Relaxed point defects in Ac3AlTe6 (P21212)

Each is one defect in a periodic cell, named by the atoms that it adds and removes. Nearby atoms may have rearranged, and its site needn't be the most stable one. Unless it was free, the lattice is the bulk crystal's, which may come from another functional.

One Te vacancy (Ac24Al8Te47, charge +2), relaxed in r2SCAN:
79
Lattice="0 0 9.4851 15.5988 0 0 0 19.3394 0" pbc="T T T"
Al 7.789 9.67 0.034
Ac 12.512 6.879 1.122
Ac 4.033 7.567 1.128
Te 9.339 7.812 1.108
Te 6.173 11.451 1.105
Ac 2.944 12.419 1.124
Te 13.949 1.518 1.203
Ac 0.586 3.951 1.177
Te 10.498 4.244 1.183
Te 6.033 4.787 1.195
Ac 11.793 11.823 1.163
Te 15.248 11.781 1.162
Te 9.609 14.542 1.205
Te 5.076 15.048 1.197
Ac 15.03 15.224 1.208
Te 1.651 17.741 1.215
Te 5.201 0.266 1.269
Te 10.384 19.073 1.267
Al 7.792 19.332 2.01
Te 13.872 4.942 3.444
Te 2.671 5.442 3.409
Te 13.052 9.357 3.404
Te 2.523 9.874 3.411
Al 15.499 10.479 3.39
Ac 8.36 5.488 3.548
Te 9.421 11.242 3.489
Ac 7.235 13.823 3.535
Te 1.607 1.804 3.647
Ac 11.602 2.079 3.575
Ac 4.854 2.728 3.592
Te 6.176 8.08 3.578
Te 12.865 13.966 3.586
Te 1.816 14.447 3.555
Ac 10.725 16.613 3.617
Ac 4.002 17.231 3.603
Te 13.996 17.539 3.629
Te 8.123 2.019 3.713
Te 7.461 17.311 3.703
Al 15.592 19.337 4.715
Al 7.835 9.668 4.828
Te 0.344 7.584 5.718
Te 9.443 7.834 5.847
Te 15.256 11.676 5.775
Ac 0.592 4.139 5.941
Te 10.59 4.284 5.921
Te 5.925 4.793 5.942
Ac 12.685 6.924 5.862
Ac 3.774 7.528 5.879
Te 6.233 11.49 5.87
Ac 11.709 11.771 5.887
Ac 3.009 12.394 5.866
Te 9.6 14.525 5.947
Te 5.077 15.037 5.942
Ac 15.031 15.25 5.932
Te 5.175 0.276 6.009
Te 13.966 1.633 5.952
Te 1.639 17.753 5.972
Te 10.417 19.065 6.011
Al 7.792 19.334 6.675
Al 0.01 9.544 7.366
Ac 8.366 5.478 8.243
Te 6.212 8.083 8.161
Te 1.795 14.412 8.237
Te 1.607 1.771 8.318
Ac 11.592 2.078 8.323
Te 13.88 4.958 8.343
Te 13.097 9.35 8.284
Te 2.502 9.86 8.272
Te 9.452 11.244 8.284
Ac 7.241 13.825 8.282
Te 12.892 13.926 8.255
Ac 10.728 16.597 8.348
Ac 4.013 17.221 8.333
Te 8.124 2.025 8.377
Ac 4.858 2.726 8.358
Te 2.665 5.449 8.385
Te 7.469 17.313 8.385
Te 13.996 17.506 8.353
Al 0.012 19.298 9.406

One Te vacancy (Ac24Al8Te47, charge +1, atomic moments summing to 0.2 μB), relaxed in r2SCAN:
79
Lattice="0 0 9.4851 15.5988 0 0 0 19.3394 0" pbc="T T T"
Al 7.793 9.665 0.033
Ac 12.51 6.863 1.119
Ac 4.019 7.532 1.128
Te 9.343 7.825 1.122
Te 6.19 11.466 1.105
Ac 2.955 12.413 1.123
Te 13.933 1.509 1.196
Ac 0.564 3.955 1.174
Te 10.483 4.246 1.181
Te 6.035 4.785 1.198
Ac 11.803 11.8 1.163
Te 15.26 11.778 1.167
Te 9.618 14.544 1.206
Te 5.078 15.053 1.199
Ac 15.03 15.213 1.207
Te 1.648 17.73 1.214
Te 5.204 0.266 1.273
Te 10.379 19.08 1.274
Al 7.789 0.005 2.026
Te 13.879 4.939 3.445
Te 2.651 5.443 3.411
Te 13.051 9.361 3.406
Te 2.528 9.872 3.408
Al 15.499 10.47 3.397
Te 9.426 11.246 3.494
Ac 7.241 13.829 3.537
Te 1.615 1.784 3.63
Ac 11.603 2.112 3.572
Ac 4.836 2.747 3.605
Ac 8.348 5.505 3.552
Te 6.158 8.09 3.579
Te 12.867 13.959 3.585
Te 1.822 14.445 3.553
Ac 10.736 16.617 3.618
Ac 4.003 17.252 3.605
Te 14.012 17.522 3.628
Te 8.118 2.02 3.73
Te 7.469 17.312 3.708
Al 0.002 19.334 4.713
Al 7.835 9.663 4.821
Te 0.336 7.593 5.711
Te 15.264 11.678 5.775
Te 13.959 1.617 5.945
Ac 0.569 4.132 5.933
Te 10.573 4.288 5.917
Te 5.938 4.806 5.942
Ac 12.671 6.911 5.865
Ac 3.767 7.5 5.88
Te 9.44 7.845 5.857
Te 6.243 11.498 5.867
Ac 11.725 11.741 5.888
Ac 3.016 12.386 5.863
Te 9.617 14.521 5.948
Te 5.073 15.037 5.941
Ac 15.032 15.237 5.933
Te 5.169 0.274 6.01
Te 1.636 17.739 5.976
Te 10.426 19.068 6.013
Al 7.792 0.002 6.658
Al 0.008 9.546 7.368
Ac 8.355 5.493 8.245
Te 6.196 8.093 8.172
Te 1.803 14.408 8.237
Te 1.615 1.761 8.313
Ac 11.591 2.111 8.314
Te 13.884 4.944 8.333
Te 13.097 9.36 8.283
Te 2.507 9.859 8.268
Te 9.457 11.247 8.288
Ac 7.247 13.833 8.279
Te 12.892 13.923 8.255
Ac 4.019 17.242 8.336
Te 8.12 2.025 8.363
Ac 4.845 2.743 8.356
Te 2.648 5.448 8.384
Ac 10.734 16.604 8.351
Te 7.476 17.31 8.367
Te 14.006 17.499 8.355
Al 0.018 19.304 9.409

One Al vacancy (Ac24Al7Te48, charge -3), loosely relaxed in r2SCAN:
79
Lattice="0 0 9.4851 15.5988 0 0 0 19.3394 0" pbc="T T T"
Al 7.8 9.669 0.029
Te 0.344 7.697 0.943
Te 15.257 11.636 0.923
Ac 0.557 4.283 1.116
Te 9.389 7.82 1.068
Te 6.214 11.522 1.069
Ac 15.043 15.052 1.108
Te 13.985 1.607 1.206
Te 10.561 4.3 1.176
Te 5.999 4.793 1.208
Ac 12.747 7.035 1.19
Ac 3.737 7.657 1.174
Ac 11.863 11.68 1.184
Ac 2.855 12.299 1.187
Te 9.6 14.546 1.195
Te 5.036 15.038 1.186
Te 1.612 17.727 1.214
Te 5.186 0.273 1.276
Te 10.408 19.067 1.273
Al 7.797 0.003 1.986
Te 13.833 4.879 3.532
Te 2.7 5.429 3.532
Ac 8.398 5.525 3.516
Te 6.212 8.041 3.499
Te 12.77 9.354 3.515
Te 2.834 9.984 3.513
Te 9.387 11.299 3.497
Ac 7.203 13.816 3.514
Te 12.9 13.906 3.535
Te 1.766 14.457 3.523
Te 1.593 1.865 3.635
Ac 11.624 2.13 3.571
Ac 4.84 2.777 3.604
Ac 10.76 16.563 3.596
Ac 3.974 17.208 3.581
Te 14.01 17.472 3.635
Te 8.128 2.021 3.681
Te 7.471 17.317 3.67
Al 0.002 -0.002 4.651
Al 7.799 9.67 4.783
Ac 12.713 7.04 5.817
Ac 2.889 12.3 5.816
Te 13.986 1.605 5.94
Te 10.557 4.3 5.902
Te 5.999 4.799 5.931
Ac 3.763 7.661 5.851
Te 9.372 7.825 5.864
Te 6.231 11.516 5.866
Ac 11.834 11.675 5.859
Te 9.604 14.538 5.92
Te 5.042 15.039 5.911
Te 1.612 17.731 5.949
Te 5.175 0.276 5.992
Ac 0.556 4.266 5.974
Ac 15.042 15.069 5.971
Te 10.422 19.066 5.988
Te 0.338 7.733 6.093
Te 15.261 11.598 6.07
Al 7.799 0.003 6.667
Al 15.594 9.681 8.133
Te 12.838 9.367 8.248
Te 2.766 9.97 8.244
Te 1.874 14.49 8.25
Ac 11.624 2.119 8.311
Ac 4.88 2.735 8.346
Te 13.728 4.845 8.26
Te 2.821 5.351 8.254
Ac 8.379 5.526 8.255
Te 6.16 8.057 8.264
Te 9.441 11.283 8.27
Ac 7.223 13.813 8.254
Te 12.774 13.983 8.261
Ac 10.72 16.605 8.337
Ac 3.976 17.219 8.322
Te 1.594 1.842 8.368
Te 8.151 2.013 8.388
Te 7.448 17.323 8.375
Te 14.004 17.493 8.365
Al 0.001 19.337 9.412

One Al vacancy (Ac24Al7Te48, charge -2, atomic moments summing to 0.6 μB), loosely relaxed in r2SCAN:
79
Lattice="0 0 9.4851 15.5988 0 0 0 19.3394 0" pbc="T T T"
Al 7.799 9.67 0.034
Te 0.344 7.686 0.935
Te 15.258 11.653 0.904
Ac 0.561 4.237 1.134
Te 9.382 7.825 1.083
Te 6.211 11.517 1.078
Ac 15.042 15.095 1.123
Te 13.979 1.599 1.209
Te 10.552 4.298 1.182
Te 5.994 4.799 1.203
Ac 12.719 7.016 1.185
Ac 3.768 7.628 1.156
Ac 11.844 11.71 1.171
Ac 2.876 12.325 1.164
Te 9.605 14.541 1.195
Te 5.045 15.04 1.185
Te 1.619 17.735 1.211
Te 5.194 0.269 1.276
Te 10.403 19.07 1.274
Al 7.798 0.002 2
Te 13.832 4.891 3.534
Te 2.698 5.436 3.529
Ac 8.385 5.52 3.521
Te 6.196 8.058 3.506
Te 12.838 9.375 3.516
Te 2.766 9.95 3.486
Te 9.403 11.283 3.499
Ac 7.214 13.818 3.513
Te 12.902 13.903 3.535
Te 1.769 14.445 3.519
Te 1.586 1.864 3.628
Ac 11.619 2.128 3.574
Ac 4.839 2.771 3.6
Ac 10.762 16.568 3.596
Ac 3.978 17.209 3.581
Te 14.015 17.475 3.624
Te 8.126 2.021 3.696
Te 7.473 17.313 3.68
Al 0 -0.001 4.652
Al 7.801 9.671 4.788
Ac 12.703 7.02 5.838
Ac 2.893 12.315 5.82
Te 13.981 1.601 5.942
Te 10.556 4.304 5.907
Te 5.991 4.802 5.93
Ac 3.774 7.634 5.862
Te 9.378 7.831 5.858
Te 6.224 11.512 5.854
Ac 11.823 11.696 5.868
Te 9.611 14.533 5.922
Te 5.043 15.033 5.909
Te 1.616 17.737 5.947
Te 5.174 0.276 5.989
Ac 0.555 4.235 5.969
Ac 15.041 15.102 5.959
Te 10.424 19.066 5.987
Te 0.338 7.718 6.125
Te 15.261 11.616 6.07
Al 7.799 0.003 6.655
Al 15.597 9.692 8.135
Te 2.75 9.963 8.243
Te 1.862 14.494 8.248
Ac 11.616 2.112 8.315
Ac 4.884 2.725 8.345
Te 13.737 4.844 8.273
Te 2.811 5.345 8.259
Ac 8.377 5.52 8.258
Te 6.171 8.062 8.252
Te 12.853 9.375 8.261
Te 9.433 11.278 8.261
Ac 7.224 13.82 8.252
Te 12.79 13.986 8.264
Ac 10.718 16.612 8.34
Ac 3.983 17.224 8.319
Te 1.596 1.835 8.363
Te 8.15 2.016 8.378
Te 7.45 17.322 8.366
Te 14.004 17.501 8.361
Al 0.001 19.337 9.413

One Ac vacancy (Ac23Al8Te48, charge -3), relaxed in r2SCAN:
79
Lattice="0 0 9.4851 15.5988 0 0 0 19.3394 0" pbc="T T T"
Al 7.777 9.746 0.073
Te 15.245 11.567 0.817
Te 0.288 7.645 0.901
Ac 12.595 6.933 1.12
Ac 3.786 7.776 1.114
Te 9.354 7.824 1.093
Te 6.168 11.502 1.1
Ac 11.815 11.755 1.12
Te 13.947 1.594 1.199
Ac 0.558 4.185 1.188
Te 10.473 4.232 1.197
Te 5.998 4.782 1.214
Te 9.592 14.578 1.219
Ac 15.262 15.042 1.151
Te 5.174 15.172 1.23
Te 1.668 17.79 1.219
Te 5.253 0.257 1.31
Te 10.334 19.073 1.296
Al 7.792 0.014 2.155
Al 0.047 9.675 2.592
Te 13.069 9.389 3.445
Te 13.789 4.887 3.519
Te 2.7 5.438 3.501
Ac 8.335 5.528 3.538
Te 6.139 8.085 3.536
Te 2.526 9.876 3.499
Te 9.48 11.24 3.532
Ac 7.198 13.764 3.498
Te 12.953 13.9 3.503
Te 1.534 1.889 3.632
Ac 11.631 2.083 3.596
Ac 4.8 2.752 3.617
Te 1.789 14.453 3.583
Ac 10.827 16.553 3.612
Ac 3.948 17.155 3.609
Te 14.04 17.5 3.605
Te 8.119 2.01 3.85
Te 7.518 17.405 3.914
Al 15.587 0.005 4.686
Al 7.793 9.679 4.786
Te 9.373 7.822 5.833
Te 6.213 11.491 5.847
Te 10.547 4.302 5.902
Te 5.941 4.824 5.939
Ac 12.673 6.97 5.863
Ac 3.694 7.641 5.898
Ac 11.848 11.796 5.905
Ac 2.888 12.366 5.863
Te 9.632 14.528 5.925
Te 5.08 15.006 5.918
Te 5.065 0.284 5.985
Te 13.993 1.64 5.973
Ac 0.568 4.24 5.979
Te 15.235 11.65 5.983
Ac 15.122 15.18 5.964
Te 1.612 17.809 6.001
Te 10.54 19.045 5.982
Te 0.267 7.642 6.083
Al 7.793 19.266 6.334
Al 0.012 9.781 7.932
Te 8.137 1.974 8.181
Te 6.2 8.075 8.244
Te 12.859 9.352 8.218
Te 2.709 9.939 8.191
Te 9.443 11.288 8.234
Te 1.868 14.474 8.226
Te 7.474 17.35 8.217
Ac 11.566 2.081 8.308
Te 13.719 4.835 8.294
Te 2.777 5.365 8.321
Ac 8.34 5.488 8.25
Ac 7.19 13.8 8.31
Te 12.858 13.985 8.304
Ac 10.717 16.606 8.34
Ac 4.013 17.149 8.344
Te 1.571 1.863 8.393
Ac 4.893 2.691 8.354
Te 14.003 17.485 8.426
Al 15.596 19.331 9.416

One Ac vacancy (Ac23Al8Te48, charge -2, atomic moments summing to 0.6 μB), loosely relaxed in r2SCAN:
79
Lattice="0 0 9.4851 15.5988 0 0 0 19.3394 0" pbc="T T T"
Al 7.773 9.747 0.081
Te 15.268 11.572 0.813
Te 0.286 7.653 0.894
Ac 12.592 6.938 1.122
Ac 3.787 7.776 1.118
Te 9.358 7.834 1.1
Te 6.161 11.516 1.1
Ac 11.81 11.751 1.118
Te 13.942 1.593 1.197
Ac 0.556 4.178 1.184
Te 10.475 4.228 1.198
Te 5.999 4.782 1.213
Te 9.584 14.576 1.221
Ac 15.234 15.058 1.162
Te 5.156 15.194 1.212
Te 1.68 17.772 1.191
Te 5.252 0.259 1.295
Te 10.335 19.071 1.296
Al 7.792 0.004 2.142
Al 0.047 9.672 2.591
Te 13.79 4.899 3.521
Te 2.691 5.441 3.505
Ac 8.333 5.534 3.54
Te 6.136 8.091 3.537
Te 13.08 9.407 3.46
Te 2.514 9.871 3.514
Te 9.48 11.243 3.529
Ac 7.196 13.758 3.497
Te 12.96 13.895 3.506
Te 1.536 1.869 3.623
Ac 11.628 2.088 3.595
Ac 4.793 2.762 3.61
Te 1.789 14.424 3.572
Ac 10.828 16.552 3.612
Ac 3.951 17.183 3.604
Te 14.052 17.49 3.596
Te 8.11 1.988 3.859
Te 7.506 17.386 3.896
Al 15.581 0.001 4.684
Al 7.799 9.674 4.783
Te 9.377 7.825 5.839
Te 10.539 4.296 5.904
Te 5.942 4.821 5.939
Ac 12.663 6.972 5.869
Ac 3.705 7.629 5.91
Te 6.227 11.491 5.852
Ac 11.835 11.794 5.911
Ac 2.924 12.348 5.855
Te 9.628 14.522 5.928
Te 5.065 15.038 5.922
Te 5.059 0.291 5.979
Te 13.99 1.633 5.969
Ac 0.566 4.226 5.97
Te 15.26 11.652 6.029
Ac 15.12 15.186 5.953
Te 1.619 17.801 5.999
Te 10.539 19.036 5.973
Te 0.269 7.66 6.108
Al 7.791 19.285 6.317
Al 0.033 9.771 7.969
Te 8.131 1.967 8.184
Te 6.2 8.078 8.249
Te 12.868 9.371 8.228
Te 2.728 9.946 8.202
Te 9.437 11.288 8.237
Te 1.845 14.403 8.242
Te 7.471 17.354 8.204
Ac 11.563 2.082 8.306
Te 13.722 4.844 8.291
Te 2.765 5.37 8.32
Ac 8.341 5.497 8.256
Ac 7.192 13.795 8.304
Te 12.862 13.989 8.305
Ac 10.72 16.608 8.339
Ac 4.031 17.189 8.324
Te 1.572 1.85 8.386
Ac 4.886 2.703 8.353
Te 14.014 17.475 8.417
Al 15.591 19.332 9.415

One interstitial Te atom (Ac24Al8Te49, charge -2), loosely relaxed in r2SCAN:
81
Lattice="0 0 9.4851 15.5988 0 0 0 19.3394 0" pbc="T T T"
Al 0.099 0.082 0.035
Al 7.79 9.682 0.041
Te 2.743 2.178 0.976
Ac 3.745 7.505 1.128
Te 9.351 7.828 1.066
Te 6.256 11.553 1.08
Ac 2.964 12.375 1.125
Te 5.532 0.128 1.226
Te 13.983 1.67 1.214
Te 10.458 4.308 1.192
Te 6.002 4.793 1.153
Ac 12.601 6.996 1.162
Te 0.27 7.759 1.235
Te 15.285 11.688 1.238
Ac 11.831 11.81 1.164
Te 9.658 14.592 1.214
Te 5.143 15.047 1.176
Ac 0.466 4.328 1.305
Ac 15.09 15.206 1.271
Te 1.703 17.745 1.268
Te 10.471 19.041 1.269
Al 7.956 19.233 2.154
Al 15.594 9.705 3.09
Te 6.155 8.107 3.447
Ac 11.559 2.123 3.547
Ac 4.711 2.662 3.457
Ac 8.287 5.501 3.521
Te 12.878 9.44 3.498
Te 2.714 9.96 3.48
Te 9.433 11.264 3.497
Ac 7.293 13.842 3.538
Te 1.888 14.401 3.506
Ac 4.114 17.218 3.542
Te 13.667 4.956 3.586
Te 2.7 5.445 3.591
Te 12.909 13.954 3.557
Ac 10.907 16.632 3.638
Te 8.108 1.935 3.835
Te 7.612 17.275 3.879
Te 14.105 17.612 3.868
Te 1.462 1.858 4.025
Al 7.775 9.679 4.748
Al 0.13 0.105 5.429
Te 0.264 7.77 5.649
Te 15.285 11.678 5.677
Te 9.316 7.854 5.839
Te 5.146 0.229 5.928
Te 13.708 1.76 5.946
Te 10.483 4.346 5.916
Te 5.933 4.84 5.861
Ac 12.558 7.003 5.903
Ac 3.801 7.584 5.862
Te 6.252 11.516 5.854
Ac 11.786 11.786 5.894
Ac 2.992 12.398 5.873
Te 9.705 14.517 5.934
Te 5.111 15.017 5.936
Te 1.798 17.426 5.868
Ac 0.457 4.247 5.96
Ac 15.047 15.16 5.967
Te 10.523 19.056 6.002
Al 7.832 0.024 6.376
Al 15.585 9.708 7.421
Te 1.354 1.295 7.579
Te 8.124 1.995 8.228
Ac 4.831 2.688 8.225
Te 2.645 5.431 8.218
Ac 8.272 5.482 8.231
Te 13.024 9.467 8.232
Te 2.553 9.92 8.206
Te 7.548 17.307 8.169
Ac 11.537 2.154 8.332
Te 13.729 5.001 8.309
Te 6.122 8.119 8.259
Te 9.461 11.267 8.277
Ac 7.306 13.878 8.252
Te 12.92 13.931 8.312
Te 1.822 14.4 8.302
Ac 10.794 16.626 8.338
Ac 4.055 17.269 8.328
Te 14.063 17.519 8.47

One interstitial Al atom (Ac24Al9Te48, charge +3), relaxed in r2SCAN:
81
Lattice="0 0 9.4851 15.5988 0 0 0 19.3394 0" pbc="T T T"
Al 7.798 9.677 0.086
Ac 12.746 7.067 1.142
Te 9.413 7.84 1.129
Te 6.162 11.465 1.133
Ac 2.888 12.434 1.15
Te 13.979 1.628 1.207
Al 8.171 3.029 1.183
Ac 0.572 4.24 1.226
Te 10.538 4.276 1.244
Te 6.124 4.739 1.249
Ac 3.696 7.756 1.165
Te 15.255 11.715 1.225
Ac 11.821 11.803 1.175
Te 9.586 14.571 1.244
Ac 15.024 15.186 1.219
Te 1.601 17.781 1.237
Te 10.438 19.026 1.244
Te 5.17 0.268 1.258
Te 0.325 7.744 1.306
Te 5.08 15.077 1.251
Al 7.767 18.979 1.585
Al 15.576 9.81 3.116
Te 8.145 1.899 3.488
Te 13.749 4.869 3.525
Te 2.821 5.397 3.512
Te 6.169 8.099 3.494
Te 12.882 9.419 3.508
Te 2.692 10.026 3.52
Te 9.415 11.268 3.504
Te 1.577 1.866 3.642
Ac 11.709 2.024 3.625
Ac 7.202 13.738 3.576
Te 12.866 13.976 3.581
Te 1.795 14.502 3.555
Ac 10.802 16.561 3.623
Ac 3.885 17.207 3.616
Te 13.993 17.567 3.627
Ac 4.808 2.701 3.655
Ac 8.413 5.677 3.679
Te 7.43 17.237 3.665
Al 0.011 0.014 4.688
Al 7.775 9.71 4.776
Te 15.275 11.646 5.609
Te 0.34 7.664 5.673
Te 10.541 4.274 5.912
Te 6.01 4.784 5.941
Ac 12.659 6.966 5.872
Ac 3.828 7.621 5.888
Te 9.419 7.959 5.903
Te 6.194 11.468 5.918
Ac 11.755 11.774 5.903
Ac 2.96 12.45 5.89
Ac 15.031 15.208 5.941
Te 5.242 0.275 6.004
Te 14.001 1.603 6.005
Ac 0.572 4.209 5.956
Te 9.567 14.563 5.964
Te 5.101 15.088 5.979
Te 1.607 17.783 6.008
Te 10.321 19.071 5.998
Al 7.691 18.506 6.093
Al 15.596 9.678 7.356
Ac 8.406 5.662 8.185
Te 13.057 9.447 8.203
Te 2.53 9.973 8.202
Te 8.159 2.092 8.307
Ac 11.663 2.082 8.296
Ac 4.823 2.736 8.322
Te 13.773 4.92 8.307
Te 2.771 5.449 8.332
Te 6.131 8.084 8.322
Te 9.445 11.261 8.314
Ac 7.23 13.778 8.334
Te 12.913 13.92 8.277
Te 1.763 14.458 8.278
Te 1.592 1.881 8.381
Ac 10.797 16.537 8.354
Ac 3.925 17.18 8.365
Te 13.996 17.534 8.37
Te 7.459 17.285 8.46
Al -0.001 0.023 9.406

One interstitial Al atom (Ac24Al9Te48, charge +2, atomic moments summing to 0.3 μB), loosely relaxed in r2SCAN:
81
Lattice="0 0 9.4851 15.5988 0 0 0 19.3394 0" pbc="T T T"
Al 7.8 9.674 0.09
Ac 12.722 7.049 1.146
Te 9.425 7.857 1.131
Te 6.171 11.476 1.134
Te 5.166 0.242 1.239
Te 13.975 1.624 1.202
Al 8.165 3.045 1.183
Ac 0.562 4.234 1.228
Te 10.536 4.268 1.238
Te 6.121 4.727 1.242
Ac 3.686 7.741 1.17
Te 15.264 11.719 1.24
Ac 11.831 11.78 1.184
Ac 2.899 12.422 1.156
Te 9.587 14.563 1.237
Te 5.082 15.064 1.238
Ac 15.031 15.186 1.233
Te 1.606 17.774 1.235
Te 10.438 19.028 1.226
Te 0.313 7.748 1.298
Al 7.765 18.993 1.591
Al 15.579 9.788 3.123
Te 8.142 1.888 3.482
Te 13.749 4.87 3.527
Te 2.805 5.405 3.514
Te 6.158 8.102 3.502
Te 12.883 9.418 3.518
Te 2.7 10.015 3.527
Te 9.412 11.281 3.506
Te 1.575 1.857 3.622
Ac 11.707 2.058 3.618
Ac 7.199 13.745 3.571
Te 12.872 13.965 3.588
Te 1.809 14.505 3.56
Ac 10.804 16.573 3.62
Ac 3.911 17.227 3.604
Te 13.998 17.556 3.629
Ac 4.796 2.714 3.663
Ac 8.378 5.678 3.674
Te 7.448 17.248 3.676
Al 0.012 0.019 4.681
Al 7.777 9.71 4.773
Te 15.282 11.656 5.61
Te 0.333 7.688 5.658
Ac 0.567 4.203 5.948
Te 10.529 4.273 5.911
Te 6.028 4.797 5.938
Ac 12.648 6.948 5.881
Ac 3.828 7.595 5.89
Te 9.42 7.969 5.912
Te 6.199 11.485 5.907
Ac 11.76 11.753 5.9
Ac 2.969 12.441 5.886
Ac 15.034 15.212 5.936
Te 5.238 0.254 6.017
Te 13.988 1.601 5.994
Te 9.566 14.559 5.962
Te 5.101 15.081 5.972
Te 1.617 17.787 5.997
Te 10.328 19.074 5.998
Al 7.69 18.507 6.085
Al 15.593 9.685 7.358
Ac 8.369 5.647 8.199
Te 13.054 9.443 8.198
Te 2.531 9.97 8.201
Te 8.155 2.075 8.335
Ac 11.664 2.11 8.299
Ac 4.807 2.751 8.312
Te 13.784 4.92 8.31
Te 2.761 5.456 8.339
Te 6.119 8.095 8.327
Te 9.452 11.256 8.316
Ac 7.224 13.775 8.33
Te 12.923 13.914 8.282
Te 1.766 14.459 8.279
Te 1.584 1.881 8.377
Ac 10.809 16.543 8.351
Ac 3.94 17.209 8.367
Te 14.009 17.52 8.377
Te 7.478 17.306 8.467
Al 0.004 0.025 9.411

One interstitial Ac atom (Ac25Al8Te48, charge +3), loosely relaxed in r2SCAN:
81
Lattice="0 0 9.4851 15.5988 0 0 0 19.3394 0" pbc="T T T"
Al 7.794 9.709 0.061
Ac 8.16 2.4 1.126
Ac 12.742 7.056 1.119
Te 0.348 7.7 1.103
Ac 3.742 7.698 1.139
Te 9.421 7.864 1.08
Te 6.166 11.498 1.117
Te 15.273 11.731 1.059
Ac 2.926 12.461 1.137
Te 13.933 1.611 1.164
Ac 0.556 4.21 1.197
Te 10.629 4.336 1.209
Te 6.035 4.8 1.214
Ac 11.809 11.827 1.159
Ac 15.045 15.215 1.209
Te 1.656 17.813 1.239
Te 5.34 0.3 1.277
Te 9.551 14.594 1.27
Te 5.104 15.108 1.27
Te 10.281 19.07 1.321
Al 7.736 18.833 2.286
Al -0.001 9.754 2.798
Te 13.793 4.888 3.512
Te 2.749 5.428 3.509
Te 6.149 8.164 3.483
Te 12.987 9.452 3.466
Te 2.611 9.991 3.468
Te 9.443 11.254 3.499
Te 1.556 1.851 3.605
Ac 8.404 5.781 3.616
Ac 7.195 13.698 3.589
Te 12.906 13.944 3.563
Te 1.776 14.486 3.552
Te 13.986 17.565 3.597
Ac 11.779 2.036 3.659
Ac 4.722 2.734 3.69
Ac 10.812 16.507 3.677
Ac 3.877 17.171 3.667
Te 8.055 1.625 4.107
Te 7.42 17.088 4.081
Al 0.03 19.316 4.663
Al 7.772 9.746 4.784
Te 10.595 4.39 5.821
Ac 12.725 7.024 5.847
Te 0.361 7.687 5.798
Te 15.248 11.708 5.768
Ac 0.575 4.237 5.936
Te 5.961 4.891 5.886
Ac 3.795 7.66 5.872
Te 9.435 7.999 5.878
Te 6.163 11.465 5.922
Ac 11.785 11.777 5.908
Ac 2.895 12.414 5.89
Te 5.048 0.232 6.029
Te 14.071 1.61 5.991
Te 9.615 14.491 5.982
Te 5.023 15.008 5.989
Ac 15.014 15.2 5.962
Te 1.581 17.758 6.031
Te 10.552 18.966 6.034
Al 7.77 19.001 6.261
Al 0 9.723 7.488
Te 8.132 2.117 7.599
Ac 8.404 5.704 8.125
Ac 11.735 2.147 8.186
Ac 4.755 2.78 8.225
Te 13.006 9.446 8.212
Te 2.589 9.976 8.225
Te 13.78 4.926 8.268
Te 2.749 5.45 8.295
Te 6.147 8.104 8.288
Te 9.434 11.299 8.308
Ac 7.22 13.829 8.314
Te 12.885 13.955 8.302
Te 1.782 14.492 8.288
Te 7.466 17.334 8.323
Te 1.578 1.875 8.384
Ac 10.749 16.547 8.38
Ac 3.974 17.181 8.36
Te 13.987 17.527 8.396
Al 0.001 0.004 9.409

One interstitial Ac atom (Ac25Al8Te48, charge +2, atomic moments summing to 0.4 μB), loosely relaxed in r2SCAN:
81
Lattice="0 0 9.4851 15.5988 0 0 0 19.3394 0" pbc="T T T"
Al 7.806 9.684 0.116
Te 9.413 7.827 1.135
Te 6.175 11.494 1.14
Te 5.1 0.372 1.231
Te 13.985 1.647 1.23
Ac 0.572 4.245 1.237
Te 10.55 4.256 1.219
Te 6.061 4.714 1.227
Ac 12.727 7.028 1.153
Ac 3.724 7.678 1.178
Ac 11.828 11.809 1.186
Ac 2.903 12.432 1.153
Te 9.584 14.568 1.22
Te 5.081 15.083 1.213
Ac 15.029 15.183 1.235
Te 1.596 17.766 1.245
Te 10.516 19.037 1.228
Ac 8.101 2.091 1.251
Te 0.325 7.741 1.31
Te 15.268 11.717 1.271
Al 7.697 18.307 1.259
Al 15.595 9.769 3.147
Te 6.185 8.097 3.488
Te 12.881 9.433 3.503
Te 2.718 10.02 3.507
Te 9.414 11.284 3.505
Te 1.561 1.881 3.637
Te 13.765 4.89 3.553
Te 2.772 5.425 3.555
Ac 7.202 13.773 3.576
Te 12.864 13.978 3.591
Te 1.813 14.51 3.561
Ac 10.784 16.578 3.614
Ac 3.926 17.228 3.606
Te 14.008 17.544 3.627
Ac 11.716 2.076 3.666
Ac 4.77 2.74 3.697
Ac 8.39 5.618 3.682
Te 7.447 17.258 3.663
Te 8.123 2.047 4.263
Al 0.02 0.007 4.668
Al 7.782 9.71 4.775
Te 15.279 11.67 5.619
Te 0.35 7.74 5.65
Ac 0.565 4.229 5.943
Ac 12.683 7.03 5.889
Ac 3.833 7.677 5.894
Te 9.401 7.944 5.898
Te 6.193 11.473 5.91
Ac 11.75 11.78 5.906
Ac 2.969 12.448 5.891
Ac 15.032 15.216 5.942
Te 5.1 0.216 6.002
Te 14.028 1.608 5.995
Te 10.637 4.395 5.965
Te 5.916 4.914 5.975
Te 9.581 14.556 5.972
Te 5.094 15.086 5.976
Te 1.61 17.776 5.992
Te 10.516 18.979 6.004
Al 7.813 19.334 6.097
Al 0.002 9.716 7.371
Te 8.112 2.135 7.71
Ac 8.375 5.649 8.215
Te 13.064 9.467 8.228
Te 2.534 9.981 8.226
Ac 11.729 2.103 8.278
Ac 4.715 2.779 8.285
Te 13.823 4.947 8.302
Te 2.697 5.492 8.309
Te 6.14 8.111 8.336
Te 9.453 11.256 8.323
Ac 7.229 13.776 8.321
Te 12.928 13.912 8.288
Te 1.761 14.461 8.282
Te 7.469 17.32 8.29
Te 1.538 1.893 8.371
Ac 10.825 16.544 8.364
Ac 3.918 17.21 8.359
Te 14.023 17.517 8.38
Al 15.589 0.024 9.436
